Relaxed structures: Rb2ZnGeTe4

In Rb2ZnGeTe4, every Ge atom was replaced by Si or Sn. Each began in the structure of Rb2ZnGeTe4, and the atoms and the lattice relaxed within its symmetry.

Rb2ZnGeTe4 (I-42m), relaxed in PBEsol (our DFT code):
{"group": "I-42m", "cell": {"a": 8.674, "c": 6.977}, "sites": [["Ge", "2b", 0, 0, 0.5], ["Rb", "4c", 0, 0.5, 0], ["Te", "8i", 0.1626, 0.1626, 0.7425], ["Zn", "2a", 0, 0, 0]]}

Rb2ZnGeTe4 (I-42m), relaxed in r2SCAN (our DFT code):
{"group": "I-42m", "cell": {"a": 8.861, "c": 7.076}, "sites": [["Ge", "2b", 0, 0, 0.5], ["Rb", "4c", 0, 0.5, 0], ["Te", "8i", 0.1585, 0.1585, 0.7404], ["Zn", "2a", 0, 0, 0]]}

Rb2ZnGeTe4 (I-42m), relaxed in OFR2 (VASP):
{"group": "I-42m", "cell": {"a": 8.687, "c": 6.998}, "sites": [["Ge", "2b", 0, 0, 0.5], ["Rb", "4c", 0, 0.5, 0], ["Te", "8i", 0.1616, 0.1616, 0.7419], ["Zn", "2a", 0, 0, 0]]}

Rb2ZnGeTe4 (I-42m), relaxed in PBE0 (our DFT code):
{"group": "I-42m", "cell": {"a": 8.884, "c": 7.104}, "sites": [["Ge", "2b", 0, 0, 0.5], ["Rb", "4c", 0, 0.5, 0], ["Te", "8i", 0.1574, 0.1574, 0.7383], ["Zn", "2a", 0, 0, 0]]}

Rb2ZnGeTe4 (I-42m), relaxed in LDA (CP2K):
{"group": "I-42m", "cell": {"a": 8.555, "c": 6.9}, "sites": [["Ge", "2b", 0, 0, 0.5], ["Rb", "4c", 0, 0.5, 0], ["Te", "8i", 0.1645, 0.1645, 0.7428], ["Zn", "2a", 0, 0, 0]]}

Rb2ZnSiTe4 (I-42m), relaxed in PBEsol (our DFT code):
{"group": "I-42m", "cell": {"a": 8.665, "c": 6.927}, "sites": [["Rb", "4c", 0, 0.5, 0], ["Si", "2b", 0, 0, 0.5], ["Te", "8i", 0.1594, 0.1594, 0.7349], ["Zn", "2a", 0, 0, 0]]}

Rb2ZnSiTe4 (I-42m), relaxed in r2SCAN (our DFT code):
{"group": "I-42m", "cell": {"a": 8.85, "c": 7.015}, "sites": [["Rb", "4c", 0, 0.5, 0], ["Si", "2b", 0, 0, 0.5], ["Te", "8i", 0.1557, 0.1557, 0.7332], ["Zn", "2a", 0, 0, 0]]}

Rb2ZnSiTe4 (I-42m), relaxed in OFR2 (VASP):
{"group": "I-42m", "cell": {"a": 8.686, "c": 6.949}, "sites": [["Rb", "4c", 0, 0.5, 0], ["Si", "2b", 0, 0, 0.5], ["Te", "8i", 0.1586, 0.1586, 0.7348], ["Zn", "2a", 0, 0, 0]]}

Rb2ZnSiTe4 (I-42m), relaxed in PBE0 (our DFT code):
{"group": "I-42m", "cell": {"a": 8.873, "c": 7.039}, "sites": [["Rb", "4c", 0, 0.5, 0], ["Si", "2b", 0, 0, 0.5], ["Te", "8i", 0.1546, 0.1546, 0.7312], ["Zn", "2a", 0, 0, 0]]}

Rb2ZnSnTe4 (I-42m), relaxed in OFR2 (VASP):
{"group": "I-42m", "cell": {"a": 8.747, "c": 7.146}, "sites": [["Rb", "4c", 0, 0.5, 0], ["Sn", "2b", 0, 0, 0.5], ["Te", "8i", 0.1671, 0.1671, 0.7572], ["Zn", "2a", 0, 0, 0]]}

Rb2ZnSnTe4 (I-42m), relaxed in PBE0 (our DFT code):
{"group": "I-42m", "cell": {"a": 8.942, "c": 7.253}, "sites": [["Rb", "4c", 0, 0.5, 0], ["Sn", "2b", 0, 0, 0.5], ["Te", "8i", 0.1629, 0.1629, 0.7537], ["Zn", "2a", 0, 0, 0]]}

Rb2ZnSnTe4 (I-42m), relaxed in LDA (CP2K):
{"group": "I-42m", "cell": {"a": 8.618, "c": 7.038}, "sites": [["Rb", "4c", 0, 0.5, 0], ["Sn", "2b", 0, 0, 0.5], ["Te", "8i", 0.1699, 0.1699, 0.7576], ["Zn", "2a", 0, 0, 0]]}

Rb2ZnSnTe4 (I-42m), held on the lattice of Rb2ZnGeTe4, relaxed in HSE06 (our DFT code):
{"group": "I-42m", "cell": {"a": 8.899, "c": 7.109}, "sites": [["Rb", "4c", 0, 0.5, 0], ["Sn", "2b", 0, 0, 0.5], ["Te", "8i", 0.1652, 0.1652, 0.7546], ["Zn", "2a", 0, 0, 0]]}

Rb2ZnSnTe4 (I-42m), held on the lattice of Rb2ZnGeTe4, relaxed in PBEsol (our DFT code):
{"group": "I-42m", "cell": {"a": 8.674, "c": 6.977}, "sites": [["Rb", "4c", 0, 0.5, 0], ["Sn", "2b", 0, 0, 0.5], ["Te", "8i", 0.1709, 0.1709, 0.759], ["Zn", "2a", 0, 0, 0]]}

Rb2ZnSnTe4 (I-42m), held on the lattice of Rb2ZnGeTe4, relaxed in r2SCAN (our DFT code):
{"group": "I-42m", "cell": {"a": 8.861, "c": 7.076}, "sites": [["Rb", "4c", 0, 0.5, 0], ["Sn", "2b", 0, 0, 0.5], ["Te", "8i", 0.1665, 0.1665, 0.757], ["Zn", "2a", 0, 0, 0]]}

Rb2ZnSnTe4 (I-42m), held on the lattice of Rb2ZnGeTe4, relaxed in OFR2 (VASP):
{"group": "I-42m", "cell": {"a": 8.687, "c": 6.997}, "sites": [["Rb", "4c", 0, 0.5, 0], ["Sn", "2b", 0, 0, 0.5], ["Te", "8i", 0.1697, 0.1697, 0.7581], ["Zn", "2a", 0, 0, 0]]}

Rb2ZnSnTe4 (I-42m), held on the lattice of Rb2ZnGeTe4, relaxed in PBE0 (our DFT code):
{"group": "I-42m", "cell": {"a": 8.884, "c": 7.104}, "sites": [["Rb", "4c", 0, 0.5, 0], ["Sn", "2b", 0, 0, 0.5], ["Te", "8i", 0.1654, 0.1654, 0.7547], ["Zn", "2a", 0, 0, 0]]}
